Relaxed crystal structures

Hf2Ir5Pd (P4/mmm), relaxed in r2SCAN:
{"group": "P4/mmm", "cell": {"a": 3.959, "c": 7.845}, "sites": [["Hf", "1a", 0, 0, 0], ["Hf", "1b", 0, 0, 0.5], ["Pd", "1c", 0.5, 0.5, 0], ["Ir", "1d", 0.5, 0.5, 0.5], ["Ir", "4i", 0, 0.5, 0.2516]]}

Ta4Ir3Pd (P4/mmm), relaxed in r2SCAN:
{"group": "P4/mmm", "cell": {"a": 4.038, "c": 7.788}, "sites": [["Ir", "1a", 0, 0, 0], ["Ir", "1b", 0, 0, 0.5], ["Pd", "1c", 0.5, 0.5, 0], ["Ir", "1d", 0.5, 0.5, 0.5], ["Ta", "4i", 0, 0.5, 0.2534]]}

Ta4Ir3Pd (P4/mmm), relaxed in r2SCAN:
{"group": "P4/mmm", "cell": {"a": 2.85, "c": 15.665}, "sites": [["Pd", "1a", 0, 0, 0], ["Ta", "2h", 0.5, 0.5, 0.1307], ["Ir", "2g", 0, 0, 0.2524], ["Ta", "2h", 0.5, 0.5, 0.3765], ["Ir", "1b", 0, 0, 0.5]]}

Ta4OsIr2Pd (P4/mmm), relaxed in r2SCAN:
{"group": "P4/mmm", "cell": {"a": 4.077, "c": 7.652}, "sites": [["Os", "1a", 0, 0, 0], ["Ir", "1b", 0, 0, 0.5], ["Pd", "1c", 0.5, 0.5, 0], ["Ir", "1d", 0.5, 0.5, 0.5], ["Ta", "4i", 0, 0.5, 0.2505]]}

Ta3Ir4Pd (P4/mmm), relaxed in r2SCAN:
{"group": "P4/mmm", "cell": {"a": 4.01, "c": 7.662}, "sites": [["Ta", "1a", 0, 0, 0], ["Ta", "1b", 0, 0, 0.5], ["Pd", "1c", 0.5, 0.5, 0], ["Ta", "1d", 0.5, 0.5, 0.5], ["Ir", "4i", 0, 0.5, 0.2472]]}

Ta5Ir4Pd (P4/mmm), relaxed in r2SCAN:
{"group": "P4/mmm", "cell": {"a": 4.04, "c": 19.439}, "sites": [["Ir", "1a", 0, 0, 0], ["Ir", "1c", 0.5, 0.5, 0], ["Ta", "4i", 0, 0.5, 0.0987], ["Ir", "2g", 0, 0, 0.2005], ["Pd", "2h", 0.5, 0.5, 0.2005], ["Ta", "4i", 0, 0.5, 0.3018], ["Ir", "2g", 0, 0, 0.4013], ["Ir", "2h", 0.5, 0.5, 0.3991], ["Ta", "2e", 0, 0.5, 0.5]]}

Hf3Zr2Ir13Pd2 (P4/mmm), relaxed in r2SCAN:
{"group": "P4/mmm", "cell": {"a": 3.945, "c": 19.846}, "sites": [["Pd", "2f", 0, 0.5, 0], ["Zr", "2g", 0, 0, 0.1045], ["Ir", "2h", 0.5, 0.5, 0.1022], ["Ir", "4i", 0, 0.5, 0.2022], ["Hf", "2g", 0, 0, 0.3019], ["Ir", "2h", 0.5, 0.5, 0.3012], ["Ir", "4i", 0, 0.5, 0.4006], ["Hf", "1b", 0, 0, 0.5], ["Ir", "1d", 0.5, 0.5, 0.5]]}

Hf5Ir11Pd2Pt2 (P4/mmm), relaxed in r2SCAN:
{"group": "P4/mmm", "cell": {"a": 3.96, "c": 19.73}, "sites": [["Pd", "2f", 0, 0.5, 0], ["Hf", "2g", 0, 0, 0.1047], ["Pt", "2h", 0.5, 0.5, 0.1011], ["Ir", "4i", 0, 0.5, 0.2019], ["Hf", "2g", 0, 0, 0.3019], ["Ir", "2h", 0.5, 0.5, 0.3006], ["Ir", "4i", 0, 0.5, 0.4004], ["Hf", "1b", 0, 0, 0.5], ["Ir", "1d", 0.5, 0.5, 0.5]]}
